Relaxed point defects in FeAsSe (P21/c)

Each is one defect in a periodic cell, named by the atoms that it adds and removes. Nearby atoms may have rearranged, and its site needn't be the most stable one. Unless it was free, the lattice is the bulk crystal's, which may come from another functional.

Se in place of one As atom (As63Fe64Se65, charge +1), relaxed in r2SCAN:
192
Lattice="8.2058 11.6763 -5.47 -8.2058 11.6763 5.47 15.3818 0 5.4666" pbc="T T T"
Se 6.871 10.904 -4.503
Fe 9.044 11.692 -4.324
Fe 6.211 8.76 -3.881
Fe 6.216 14.595 -3.882
Se 8.33 13.778 -3.671
As 5.224 12.466 -3.408
As 11.134 12.459 -3.405
As 8.877 10.876 -2.057
As 14.771 10.877 -2.065
Se 5.724 9.524 -1.762
Se 11.62 9.52 -1.757
Se 5.72 15.36 -1.759
Fe 7.894 8.756 -1.591
Fe 7.897 14.592 -1.591
Fe 5.058 5.84 -1.147
Fe 5.06 11.675 -1.146
Fe 10.957 11.674 -1.149
Fe 16.848 11.676 -1.15
Fe 5.06 17.51 -1.146
Se 7.23 6.606 -0.976
Se 7.229 12.437 -0.964
Se 13.128 12.444 -0.978
Se 19.018 12.442 -0.981
Se 7.226 18.282 -0.973
As 4.081 7.965 -0.676
As 9.973 7.958 -0.672
As 4.074 13.795 -0.672
As 9.977 13.797 -0.667
As 15.868 13.8 -0.675
As 4.076 19.634 -0.672
Se 1.806 3.699 0.674
As 7.722 3.72 0.667
As 1.829 9.553 0.668
As 7.722 9.553 0.673
As 13.616 9.554 0.671
As 19.512 9.554 0.667
As 1.822 15.391 0.672
As 7.717 15.39 0.681
As 13.619 15.392 0.676
As 1.819 21.226 0.677
Se -1.341 5.073 0.97
Se 4.578 5.082 0.971
Se 10.466 5.07 0.973
Se -1.327 10.904 0.971
Se 4.571 10.907 0.974
Se 10.466 10.908 0.972
Se 16.36 10.909 0.97
Se -1.325 16.746 0.973
Se 4.569 16.747 0.974
Se 10.466 16.747 0.98
Fe 0.846 5.826 1.146
Fe 6.738 5.841 1.143
Fe 12.638 5.839 1.144
Fe 0.841 11.672 1.145
Fe 6.741 11.676 1.148
Fe 12.635 11.68 1.14
Fe 18.53 11.677 1.139
Fe 0.843 17.517 1.144
Fe 6.74 17.517 1.142
Fe 12.635 17.516 1.14
Fe 3.89 2.923 1.574
Fe 9.797 2.919 1.587
Fe -1.989 8.751 1.589
Fe 3.904 8.755 1.589
Fe 9.801 8.759 1.59
Fe 15.697 8.759 1.587
Fe -1.992 14.595 1.59
Fe 3.904 14.597 1.588
Fe 9.798 14.596 1.591
Fe 15.697 14.597 1.586
Fe 3.902 20.435 1.591
Fe 9.8 20.433 1.589
Se 6.072 2.154 1.758
Se 0.183 7.987 1.759
Se 6.078 7.994 1.759
Se 11.97 7.99 1.757
Se 17.868 7.993 1.753
Se 0.179 13.826 1.759
Se 6.071 13.824 1.759
Se 11.97 13.829 1.762
Se 17.865 13.825 1.759
Se 0.174 19.666 1.761
Se 6.074 19.666 1.76
Se 11.972 19.666 1.76
As -2.979 6.636 2.066
As 2.929 6.637 2.068
As 8.819 6.636 2.06
As 14.714 6.638 2.057
As -2.969 12.468 2.058
As 2.921 12.471 2.061
As 8.82 12.47 2.067
As 14.715 12.473 2.059
As -2.973 18.312 2.058
As 2.921 18.31 2.063
As 8.818 18.311 2.064
As 14.715 18.31 2.06
As 0.664 5.046 3.431
As 6.568 5.045 3.408
As 12.456 5.043 3.402
As 18.368 5.054 3.396
As 0.672 10.876 3.407
As 6.568 10.88 3.41
As 12.463 10.88 3.404
As 18.359 10.879 3.403
As 0.672 16.717 3.405
As 6.566 16.72 3.405
As 12.463 16.717 3.406
As 18.358 16.717 3.407
Se 3.418 3.687 3.721
Se 9.308 3.686 3.706
Se 15.189 3.688 3.689
Se -2.48 9.522 3.708
Se 3.417 9.524 3.708
Se 9.312 9.525 3.708
Se 15.209 9.525 3.704
Se -2.476 15.367 3.705
Se 3.414 15.362 3.707
Se 9.311 15.362 3.711
Se 15.209 15.361 3.706
Se 9.31 21.2 3.707
Fe 5.578 2.923 3.872
Fe 11.478 2.917 3.876
Fe -0.309 8.749 3.879
Fe 5.587 8.755 3.878
Fe 11.482 8.756 3.877
Fe 17.378 8.753 3.875
Fe -0.312 14.592 3.878
Fe 5.587 14.594 3.876
Fe 11.48 14.593 3.881
Fe 17.379 14.593 3.876
Fe 5.585 20.431 3.878
Fe 11.48 20.431 3.877
Fe 2.748 5.833 4.327
Fe 8.648 5.837 4.323
Fe 14.542 5.832 4.321
Fe -3.146 11.672 4.322
Fe 2.75 11.673 4.324
Fe 8.647 11.675 4.33
Fe 14.542 11.674 4.321
Fe 2.75 17.512 4.325
Fe 8.646 17.511 4.325
Fe 14.543 17.512 4.321
Se 4.92 6.607 4.494
Se 10.816 6.608 4.494
Se 16.71 6.608 4.486
Se -0.974 12.44 4.492
Se 4.919 12.444 4.492
Se 10.817 12.444 4.497
Se 16.712 12.442 4.493
Se 4.919 18.281 4.494
Se 10.815 18.282 4.494
Se 16.712 18.282 4.492
As 13.555 2.122 4.788
As 1.773 7.963 4.799
As 7.667 7.961 4.797
As 13.563 7.962 4.79
As -4.102 13.791 4.779
As 1.77 13.798 4.794
As 7.663 13.799 4.796
As 13.563 13.798 4.793
As 7.665 19.637 4.795
As 13.56 19.634 4.794
As 11.3 3.712 6.137
As -0.484 9.554 6.143
As 5.411 9.553 6.141
As 11.309 9.554 6.139
As 5.406 15.392 6.132
As 11.313 15.397 6.141
Se 8.158 5.071 6.443
Se -3.639 10.904 6.44
Se 2.259 10.907 6.442
Se 8.156 10.906 6.444
Se 8.155 16.748 6.441
Fe 10.33 5.84 6.614
Fe -1.474 11.678 6.611
Fe 4.429 11.678 6.612
Fe 10.326 11.68 6.62
Fe 10.324 17.516 6.614
Fe 7.491 8.757 7.06
Fe 7.486 14.599 7.065
Se 9.661 7.99 7.229
Se 3.763 13.827 7.227
Se 9.658 13.834 7.226
As 0.611 12.471 7.527
As 6.509 12.469 7.524
As 4.256 10.877 8.873
As 10.159 10.874 8.874
Se 6.999 9.521 9.177
Fe 9.172 8.758 9.349
Fe 9.18 14.6 9.363
Fe 6.338 11.676 9.79
Se 8.507 12.434 9.956

One Fe vacancy (As64Fe63Se64, charge +3, atomic moments summing to 1.1 μB), relaxed in r2SCAN:
191
Lattice="8.2058 11.6763 -5.47 -8.2058 11.6763 5.47 15.3818 0 5.4666" pbc="T T T"
Se 7.031 10.905 -4.572
Fe 6.307 8.757 -3.952
Fe 6.316 14.58 -3.952
Se 8.479 13.817 -3.627
As 5.455 12.488 -3.543
As 11.305 12.468 -3.502
As 8.757 10.848 -1.957
As 14.622 10.83 -1.934
Se 5.722 9.519 -1.832
Se 11.604 9.517 -1.822
Se 5.708 15.354 -1.832
Fe 7.885 8.773 -1.514
Fe 16.681 11.675 -1.475
Fe 7.868 14.612 -1.521
Fe 4.945 5.845 -1.378
Fe 4.954 11.681 -1.366
Fe 4.931 17.525 -1.359
Fe 10.841 11.672 -1.319
Se 7.175 6.595 -0.913
Se 1.286 12.443 -0.856
Se 7.17 12.429 -0.921
Se 13.039 12.451 -0.922
Se 7.138 18.289 -0.909
Se 18.875 12.42 -0.843
As 15.877 13.787 -0.761
As 4.091 7.968 -0.746
As 9.989 7.967 -0.716
As 4.091 13.802 -0.74
As 9.976 13.798 -0.735
As 4.052 19.659 -0.73
As 1.833 3.698 0.75
As 7.78 9.558 0.745
As 7.776 15.389 0.748
As 1.957 21.216 0.713
As 7.778 3.7 0.752
As 1.874 9.553 0.759
As 13.665 9.561 0.75
As 19.573 9.571 0.775
As 1.869 15.392 0.76
As 13.672 15.391 0.776
Se -1.197 5.081 0.905
Se 4.684 5.065 0.878
Se 10.584 5.07 0.937
Se -1.185 10.911 0.928
Se 4.68 10.912 0.884
Se 10.557 10.914 0.912
Se 16.537 10.941 0.85
Se -1.212 16.752 0.887
Se 4.676 16.756 0.909
Se 10.635 16.765 0.875
Fe 6.871 5.827 1.324
Fe 6.865 11.672 1.338
Fe 12.771 11.67 1.327
Fe 0.983 17.506 1.326
Fe 6.883 17.504 1.322
Fe 1.013 5.847 1.377
Fe 12.812 5.831 1.381
Fe 1.02 11.675 1.407
Fe 3.964 2.87 1.499
Fe 9.911 2.903 1.534
Fe -1.892 8.748 1.548
Fe 3.994 8.749 1.519
Fe 15.787 8.756 1.514
Fe 18.749 11.674 1.474
Fe -1.902 14.59 1.525
Fe 3.985 14.593 1.525
Fe 9.883 14.588 1.529
Fe 15.781 14.564 1.518
Fe 12.863 17.507 1.458
Fe 4.005 20.415 1.535
Fe 9.909 20.408 1.512
Fe 9.88 8.742 1.557
Se 6.147 7.994 1.846
Se 12.04 7.998 1.847
Se 6.141 13.832 1.844
Se 12.033 13.828 1.839
Se 0.274 19.686 1.824
Se 6.157 19.666 1.84
Se 6.152 2.149 1.858
As 3.123 6.674 1.938
Se 0.252 8.007 1.852
Se 17.942 8.007 1.852
As 14.891 12.479 1.944
Se 0.247 13.837 1.859
Se 17.944 13.818 1.875
As 14.933 18.348 1.95
As -2.779 18.352 1.947
Se 12.063 19.668 1.866
As -2.774 6.677 1.961
As 8.976 6.656 1.991
As 14.909 6.687 1.954
As -2.767 12.519 1.954
As 3.12 12.521 1.953
As 8.971 12.508 1.982
As 3.087 18.342 1.978
As 9.008 18.318 1.953
As 0.518 5.01 3.53
As 6.446 5.037 3.534
As 12.323 4.997 3.532
As 18.223 5.005 3.526
As 18.231 10.835 3.536
As 6.448 10.869 3.534
As 12.37 10.85 3.504
As 0.565 16.685 3.512
As 6.477 16.68 3.516
As 12.327 16.667 3.534
As 18.222 16.67 3.53
Se 3.382 3.675 3.614
Se 9.292 3.676 3.642
Se 15.187 3.681 3.635
Se -2.531 9.53 3.629
Se 3.387 9.525 3.621
Se 15.213 9.528 3.634
As 0.493 10.859 3.566
Se -2.505 15.349 3.637
Se 15.206 15.34 3.633
Se 9.309 15.355 3.642
Se 9.292 21.199 3.609
Se 9.303 9.522 3.659
Se 3.407 15.354 3.655
Fe -0.376 8.78 3.947
Fe 5.561 2.949 3.975
Fe 11.439 2.927 3.965
Fe 2.585 5.848 4.019
Fe 5.553 8.777 3.967
Fe 11.465 8.772 3.95
Fe 17.36 8.77 3.97
Fe -3.339 11.681 4.008
Fe 2.58 11.682 4.023
Fe -0.35 14.607 3.961
Fe 5.566 14.599 3.967
Fe 11.463 14.599 3.959
Fe 17.361 14.605 3.983
Fe 5.561 20.431 3.964
Fe 11.44 20.449 3.969
Fe 14.431 5.851 4.116
Fe 14.425 17.511 4.097
Fe 8.559 5.844 4.164
Fe 8.572 11.683 4.173
Fe 14.479 11.68 4.155
Fe 2.674 17.518 4.174
Fe 8.577 17.519 4.153
Se 16.635 18.277 4.544
Se 4.808 6.586 4.612
Se 10.765 6.607 4.589
Se 16.65 6.612 4.582
Se -1.125 12.419 4.634
Se 4.813 12.416 4.626
Se 10.778 12.437 4.582
Se 4.878 18.264 4.579
Se 10.762 18.283 4.595
As 13.551 2.117 4.723
As 1.753 7.966 4.708
As 13.573 7.987 4.738
As -4.164 13.78 4.696
As 1.756 13.799 4.729
As 7.677 13.804 4.745
As 13.582 13.8 4.724
As 7.687 19.64 4.72
As 13.564 19.646 4.723
As 7.667 7.97 4.755
As 11.355 3.692 6.233
As 11.388 9.55 6.212
As -0.408 9.555 6.235
As 5.477 15.377 6.232
As 11.36 15.388 6.218
As 5.495 9.552 6.253
Se 2.471 10.925 6.334
Se 8.3 5.054 6.4
Se -3.443 10.944 6.35
Se 8.314 10.908 6.411
Se 8.285 16.757 6.393
Fe 10.513 5.829 6.845
Fe 10.533 11.677 6.84
Fe 10.499 17.519 6.848
Fe -1.213 11.666 6.95
Fe 7.608 8.743 7.027
Fe 4.672 11.669 6.954
Fe 7.593 14.599 6.999
Se 9.756 8.001 7.311
Se 3.854 13.824 7.345
Se 9.743 13.847 7.299
As 0.854 12.502 7.395
As 6.741 12.525 7.441
As 4.084 10.852 9.039
As 9.956 10.877 9.01
Se 6.976 9.518 9.115
Fe 9.122 8.764 9.392
Fe 9.129 14.615 9.381
Fe 6.18 11.679 9.547
Se 8.39 12.46 10.008

As in place of one Se atom (As65Fe64Se63, charge -1), relaxed in r2SCAN:
192
Lattice="8.2058 11.6763 -5.47 -8.2058 11.6763 5.47 15.3818 0 5.4666" pbc="T T T"
Se 6.884 10.907 -4.493
Fe 9.052 11.675 -4.338
Fe 6.21 8.756 -3.877
Fe 6.216 14.597 -3.882
Se 8.385 13.822 -3.702
As 5.256 12.472 -3.376
As 11.118 12.467 -3.403
As 14.77 10.879 -2.062
As 8.821 10.913 -2.033
Se 5.723 9.529 -1.753
Se 11.612 9.528 -1.766
Se 5.73 15.355 -1.757
Fe 7.888 8.741 -1.59
Fe 7.898 14.601 -1.599
Fe 5.055 5.831 -1.145
Fe 5.037 11.665 -1.139
Fe 10.961 11.673 -1.145
Fe 16.851 11.675 -1.147
Fe 5.058 17.512 -1.145
Se 7.224 6.603 -0.974
Se 13.123 12.443 -0.977
Se 19.025 12.443 -0.97
As 7.229 12.46 -0.972
Se 7.229 18.283 -0.976
As 4.075 7.96 -0.674
As 9.968 7.962 -0.679
As 4.079 13.788 -0.672
As 9.948 13.786 -0.674
As 15.87 13.798 -0.674
As 4.075 19.635 -0.673
As 1.818 3.711 0.674
As 7.718 3.713 0.672
As 1.824 9.552 0.672
As 7.712 9.568 0.663
As 13.616 9.553 0.669
As 19.517 9.555 0.675
As 1.824 15.389 0.673
As 7.719 15.383 0.662
As 13.617 15.391 0.672
As 1.822 21.233 0.674
Se -1.327 5.07 0.975
Se 4.565 5.067 0.974
Se 10.463 5.07 0.972
Se -1.331 10.909 0.974
Se 4.566 10.909 0.975
Se 10.465 10.907 0.968
Se 16.367 10.909 0.974
Se -1.329 16.746 0.975
Se 4.569 16.744 0.973
Se 10.463 16.746 0.97
Fe 0.842 5.842 1.142
Fe 6.736 5.835 1.145
Fe 12.634 5.838 1.143
Fe 0.839 11.676 1.145
Fe 12.637 11.676 1.143
Fe 18.537 11.676 1.146
Fe 0.842 17.514 1.144
Fe 6.738 17.514 1.143
Fe 12.636 17.515 1.146
Fe 6.725 11.671 1.161
Fe 3.901 2.916 1.59
Fe 9.799 2.918 1.589
Fe 3.897 8.75 1.592
Fe -1.995 8.758 1.59
Fe 9.797 8.758 1.586
Fe 15.696 8.757 1.586
Fe -1.995 14.594 1.589
Fe 3.902 14.594 1.59
Fe 9.802 14.596 1.587
Fe 15.699 14.594 1.587
Fe 3.903 20.433 1.588
Fe 9.799 20.433 1.589
Se 6.072 2.15 1.761
Se 0.176 7.99 1.76
Se 6.071 7.989 1.76
Se 11.967 7.99 1.757
Se 17.867 7.989 1.759
Se 0.177 13.826 1.76
Se 6.073 13.818 1.758
Se 11.969 13.827 1.756
Se 17.873 13.824 1.762
Se 0.179 19.667 1.765
Se 6.072 19.665 1.76
Se 11.97 19.665 1.761
As 8.807 12.473 2.033
As -2.975 6.633 2.062
As 2.919 6.633 2.062
As 8.814 6.636 2.058
As 14.713 6.635 2.059
As -2.978 12.472 2.061
As 2.923 12.467 2.06
As 14.715 12.472 2.059
As -2.977 18.311 2.065
As 2.92 18.31 2.061
As 8.817 18.309 2.059
As 14.715 18.311 2.059
As 0.674 5.042 3.405
As 6.565 5.04 3.407
As 12.462 5.04 3.406
As 18.358 5.04 3.405
As 0.669 10.879 3.407
As 6.564 10.876 3.406
As 12.461 10.879 3.404
As 18.36 10.875 3.41
As 0.667 16.716 3.408
As 6.566 16.714 3.404
As 12.463 16.717 3.406
As 18.363 16.714 3.406
Se 3.409 3.683 3.711
Se 9.31 3.685 3.708
Se 15.206 3.686 3.705
Se -2.485 9.524 3.708
Se 3.412 9.523 3.708
Se 9.307 9.526 3.703
Se 15.205 9.524 3.705
Se -2.485 15.36 3.709
Se 3.413 15.361 3.707
Se 9.309 15.361 3.703
Se 15.208 15.361 3.707
Se 9.31 21.201 3.709
Fe 5.584 2.918 3.88
Fe 11.481 2.918 3.879
Fe -0.314 8.759 3.88
Fe 5.582 8.753 3.883
Fe 11.479 8.756 3.877
Fe 17.372 8.755 3.875
Fe -0.314 14.592 3.879
Fe 5.582 14.594 3.88
Fe 11.481 14.595 3.877
Fe 17.377 14.594 3.878
Fe 5.581 20.432 3.878
Fe 11.48 20.432 3.88
Fe 2.75 5.839 4.324
Fe 8.645 5.836 4.323
Fe 14.54 5.837 4.32
Fe -3.15 11.674 4.324
Fe 2.747 11.674 4.326
Fe 8.645 11.675 4.319
Fe 14.539 11.675 4.322
Fe 2.747 17.513 4.324
Fe 8.645 17.512 4.323
Fe 14.542 17.513 4.322
Se 4.918 6.603 4.495
Se 10.814 6.605 4.493
Se 16.712 6.605 4.492
Se -0.979 12.443 4.495
Se 4.918 12.442 4.497
Se 10.812 12.443 4.488
Se 16.711 12.441 4.491
Se 4.917 18.281 4.493
Se 10.815 18.282 4.495
Se 16.714 18.28 4.493
As 13.562 2.12 4.798
As 1.767 7.96 4.796
As 7.663 7.96 4.794
As 13.559 7.961 4.793
As -4.132 13.797 4.798
As 1.767 13.798 4.795
As 7.663 13.796 4.791
As 13.559 13.798 4.793
As 7.662 19.636 4.794
As 13.562 19.638 4.798
As 11.312 3.713 6.144
As -0.487 9.553 6.143
As 5.41 9.552 6.141
As 11.306 9.553 6.139
As 5.409 15.39 6.14
As 11.307 15.39 6.139
Se 8.157 5.069 6.442
Se -3.639 10.908 6.444
Se 2.258 10.908 6.444
Se 8.156 10.908 6.436
Se 8.155 16.745 6.441
Fe 10.327 5.837 6.613
Fe -1.468 11.676 6.614
Fe 4.427 11.676 6.615
Fe 10.326 11.677 6.611
Fe 10.325 17.513 6.612
Fe 7.492 8.757 7.057
Fe 7.49 14.594 7.056
Se 9.662 7.988 7.228
Se 3.764 13.826 7.232
Se 9.661 13.827 7.227
As 0.611 12.472 7.532
As 6.509 12.471 7.529
As 4.257 10.879 8.879
As 10.152 10.879 8.873
Se 7.002 9.524 9.176
Fe 9.172 8.755 9.347
Fe 9.171 14.594 9.345
Fe 6.337 11.674 9.789
Se 8.508 12.443 9.962
